Relaxed surfaces of C3Ti4PtAu (P21/m)

Miller indices refer to the conventional cell with roughly a = 5.3 Å, b = 3.1 Å, c = 13.8 Å, beta = 90.0°. A slab's termination, or an adsorbate's site, needn't be the most stable one. Unless it was free, the lattice is the bulk crystal's, which may come from another functional.

A (001) slab (2 Au, 6 C, 2 Pt and 8 Ti atoms), relaxed in r2SCAN:
18
Lattice="3.051 0 0 0 5.3245 0 0 0 26.2311" pbc="T T F"
Au 2.288 2.24 7.379
Pt 0.763 4.933 7.538
Ti 0.763 1.306 9.495
Ti 2.288 4.011 9.49
C 2.288 0.442 10.577
C 0.763 3.104 10.56
Ti 2.288 2.223 11.91
Ti 0.763 4.877 11.922
C 0.763 1.333 13.114
C 2.288 3.992 13.117
Ti 2.288 0.448 14.31
Ti 0.763 3.102 14.321
C 2.288 2.22 15.672
C 0.763 4.882 15.654
Ti 0.763 1.313 16.741
Ti 2.288 4.019 16.736
Pt 2.288 0.392 18.693
Au 0.763 3.084 18.852
